Relaxed structures: Pm-3m ZrIr3(111) on P63/mmc C(0001)

3 cells of ZrIr3(111) on 16 of C(0001), with [11-2] along [11-20]; the film is strained by +1.7% and +1.7% in the plane and −0.6% along its normal. The learned potential PET-MAD placed the film on the substrate, for up to three pairs of terminations. DFT then relaxed up to 6 Å on each side of the interface, with the rest of the substrate held and the rest of the film rigid, and the same atoms of each slab alone.

The interface (128 C, 54 Ir and 18 Zr atoms), relaxed in r2SCAN+rVV10:
200
Lattice="9.824 0 0 -4.912 8.5078 0 0 0 38.4" pbc="T T F"
C -0.019 1.413 6.99
C 2.437 1.413 6.99
C 4.893 1.413 6.99
C 7.349 1.413 6.99
C 1.209 2.122 6.99
C 3.665 2.122 6.99
C 6.121 2.122 6.99
C 8.577 2.122 6.99
C -1.247 3.541 6.99
C 1.209 3.541 6.99
C 3.665 3.541 6.99
C 6.121 3.541 6.99
C -0.019 4.249 6.99
C 2.437 4.249 6.99
C 4.893 4.249 6.99
C 7.349 4.249 6.99
C -2.475 5.668 6.99
C -0.019 5.668 6.99
C 2.437 5.668 6.99
C 4.893 5.668 6.99
C -1.247 6.376 6.99
C 1.209 6.376 6.99
C 3.665 6.376 6.99
C 6.121 6.376 6.99
C -3.703 7.794 6.99
C -1.247 7.794 6.99
C 1.209 7.794 6.99
C 3.665 7.794 6.99
C -2.475 8.503 6.99
C -0.019 8.503 6.99
C 2.437 8.503 6.99
C 4.893 8.503 6.99
C 1.222 0.707 10.493
C 3.678 0.707 10.493
C 6.134 0.707 10.493
C 8.59 0.707 10.493
C 1.222 2.125 10.493
C 3.678 2.125 10.493
C 6.134 2.125 10.493
C 8.59 2.125 10.493
C -0.006 2.834 10.493
C 2.45 2.834 10.493
C 4.906 2.834 10.493
C 7.362 2.834 10.493
C -0.006 4.252 10.493
C 2.45 4.252 10.493
C 4.906 4.252 10.493
C 7.362 4.252 10.493
C -1.234 4.961 10.493
C 1.222 4.961 10.493
C 3.678 4.961 10.493
C 6.134 4.961 10.493
C -1.234 6.379 10.493
C 1.222 6.379 10.493
C 3.678 6.379 10.493
C 6.134 6.379 10.493
C -2.462 7.088 10.493
C -0.006 7.088 10.493
C 2.45 7.088 10.493
C 4.906 7.088 10.493
C -2.462 8.506 10.493
C -0.006 8.506 10.493
C 2.45 8.506 10.493
C 4.906 8.506 10.493
C 4.976 0.001 13.887
C 0.061 1.416 13.872
C 2.518 1.418 13.9
C 4.976 1.419 13.904
C 7.431 1.418 13.881
C -1.163 2.127 13.872
C 1.291 2.122 13.895
C 3.747 2.125 13.918
C 6.206 2.126 13.903
C -1.167 3.546 13.87
C 1.29 3.542 13.902
C 3.745 3.545 13.933
C 6.203 3.546 13.904
C -2.392 4.255 13.879
C 0.064 4.252 13.882
C 2.518 4.251 13.925
C 4.975 4.253 13.926
C -2.392 5.674 13.871
C 0.063 5.671 13.881
C 2.517 5.67 13.918
C 4.973 5.673 13.91
C -3.62 6.379 13.881
C -1.162 6.38 13.869
C 1.291 6.38 13.898
C 3.747 6.379 13.914
C -3.622 7.798 13.87
C -1.164 7.8 13.878
C 1.289 7.799 13.89
C 3.745 7.798 13.89
C -4.847 8.505 13.877
C -2.392 8.506 13.878
C 2.52 8.507 13.89
C 0.169 0.063 17.129
C 8.771 0.771 17.079
C -1.046 2.184 17.089
C -1.044 5.024 17.118
C -1.052 6.439 17.074
C -2.276 7.145 17.089
C 2.632 0.047 17.198
C 5.087 0.066 17.177
C 7.545 0.071 17.188
C 1.394 0.763 17.235
C 6.313 0.78 17.172
C 0.188 2.897 17.158
C 7.556 2.894 17.171
C -2.268 4.319 17.186
C 0.189 4.314 17.192
C -3.51 6.438 17.151
C 5.086 7.149 17.193
C 0.166 7.153 17.186
C 3.856 0.754 17.292
C 1.396 2.179 17.328
C 6.332 2.19 17.277
C 6.331 5.029 17.286
C 1.387 5.029 17.443
C 1.376 6.45 17.434
C 3.867 6.467 17.433
C 2.635 7.178 17.418
C 3.86 2.149 17.642
C 5.126 2.887 17.618
C 5.132 4.318 17.628
C 2.615 2.865 17.666
C 2.617 4.326 17.723
C 3.868 5.049 17.709
Ir 0.719 0.662 19.825
Zr 5.613 0.658 19.795
Ir 3.148 2.068 19.773
Zr 0.669 3.506 19.758
Ir 5.614 3.499 19.781
Ir -1.763 4.907 19.837
Ir 3.147 4.934 19.807
Ir 0.733 6.35 19.8
Zr 5.615 6.351 19.772
Ir 3.113 7.73 19.802
Ir 8.068 2.116 19.856
Ir -1.797 7.767 19.858
Ir 3.983 0.679 21.99
Zr 8.874 0.671 22.011
Ir 1.497 2.11 21.984
Ir 6.404 2.073 21.987
Ir -0.913 3.51 21.996
Zr 3.966 3.501 22.023
Ir 1.492 4.911 21.984
Ir 6.402 4.946 21.986
Zr -0.95 6.345 22.015
Ir 3.983 6.346 21.985
Ir -3.428 7.737 22
Ir 1.494 7.782 21.997
Zr 2.326 0.679 24.285
Ir 7.24 0.68 24.265
Ir -0.127 2.098 24.262
Ir 4.784 2.09 24.261
Ir 2.323 3.511 24.257
Zr 7.236 3.514 24.285
Ir -0.131 4.932 24.267
Ir 4.784 4.935 24.258
Ir -2.588 6.346 24.262
Zr 2.328 6.345 24.284
Ir -0.127 7.771 24.266
Ir 4.782 7.765 24.266
Ir 0.69 0.677 26.52
Zr 5.602 0.677 26.52
Ir 3.146 2.095 26.52
Ir 8.058 2.095 26.52
Zr 0.69 3.513 26.52
Ir 5.602 3.513 26.52
Ir -1.766 4.931 26.52
Ir 3.146 4.931 26.52
Ir 0.69 6.349 26.52
Zr 5.602 6.349 26.52
Ir -1.766 7.767 26.52
Ir 3.146 7.767 26.52
Ir 3.958 0.678 28.79
Zr 8.873 0.679 28.806
Ir 1.514 2.085 28.79
Ir 6.424 2.101 28.79
Ir -0.954 3.514 28.79
Zr 3.961 3.515 28.806
Ir 1.512 4.937 28.79
Ir 6.426 4.921 28.79
Ir 3.958 6.35 28.79
Zr -0.951 6.351 28.806
Ir -3.4 7.772 28.79
Ir 1.514 7.757 28.79
Zr 2.331 0.671 30.972
Ir 7.24 0.67 30.98
Ir -0.123 2.095 30.979
Ir 4.784 2.092 30.979
Ir 2.328 3.506 30.98
Zr 7.243 3.507 30.972
Ir -0.128 4.928 30.979
Ir 4.789 4.931 30.979
Ir -2.584 6.342 30.98
Zr 2.331 6.343 30.972
Ir -0.123 7.766 30.979
Ir 4.784 7.764 30.979

The strained slab of Pm-3m ZrIr3(111) alone (54 Ir and 18 Zr atoms), relaxed in r2SCAN+rVV10:
72
Lattice="9.824 0 0 -4.912 8.5078 0 0 0 25.6" pbc="T T F"
Ir 0.952 0.691 7.245
Zr 5.865 0.686 7.185
Ir 3.431 2.142 7.242
Ir 8.326 2.105 7.245
Zr 0.953 3.522 7.185
Ir 5.864 3.527 7.245
Ir 3.414 4.941 7.245
Ir -1.481 4.978 7.242
Ir 0.952 6.363 7.245
Zr 5.865 6.358 7.185
Ir -1.498 7.777 7.245
Ir 3.431 7.814 7.242
Ir 4.267 0.7 9.4
Zr 9.149 0.701 9.428
Ir 1.764 2.144 9.4
Ir 6.679 2.095 9.4
Ir -0.645 3.536 9.4
Zr 4.237 3.537 9.428
Ir 1.767 4.931 9.4
Ir 6.676 4.98 9.4
Zr -0.675 6.373 9.428
Ir 4.267 6.372 9.4
Ir -3.145 7.767 9.4
Ir 1.764 7.816 9.4
Zr 2.602 0.706 11.679
Ir 7.508 0.707 11.67
Ir 0.148 2.127 11.673
Ir 5.062 2.119 11.67
Ir 2.596 3.543 11.67
Zr 7.514 3.542 11.679
Ir 0.15 4.955 11.67
Ir 5.06 4.963 11.673
Ir -2.316 6.379 11.67
Zr 2.602 6.378 11.679
Ir 0.148 7.799 11.673
Ir 5.062 7.791 11.67
Ir 0.964 0.706 13.928
Zr 5.876 0.706 13.928
Ir 3.42 2.123 13.928
Ir 8.332 2.123 13.928
Zr 0.964 3.542 13.928
Ir 5.876 3.542 13.928
Ir -1.492 4.959 13.928
Ir 3.42 4.959 13.928
Ir 0.964 6.377 13.928
Zr 5.876 6.377 13.928
Ir -1.492 7.795 13.928
Ir 3.42 7.795 13.928
Ir 4.233 0.706 16.198
Zr 9.147 0.708 16.215
Ir 1.788 2.113 16.198
Ir 6.699 2.129 16.198
Ir -0.679 3.542 16.198
Zr 4.235 3.544 16.215
Ir 6.7 4.949 16.198
Ir 1.787 4.965 16.198
Zr -0.677 6.38 16.215
Ir 4.233 6.378 16.198
Ir -3.125 7.801 16.198
Ir 1.788 7.785 16.198
Zr 2.605 0.699 18.38
Ir 7.514 0.699 18.388
Ir 0.151 2.123 18.387
Ir 5.058 2.12 18.387
Ir 2.603 3.535 18.388
Zr 7.517 3.535 18.38
Ir 0.146 4.956 18.387
Ir 5.064 4.959 18.387
Ir -2.31 6.371 18.388
Zr 2.605 6.371 18.38
Ir 0.151 7.795 18.387
Ir 5.058 7.792 18.387
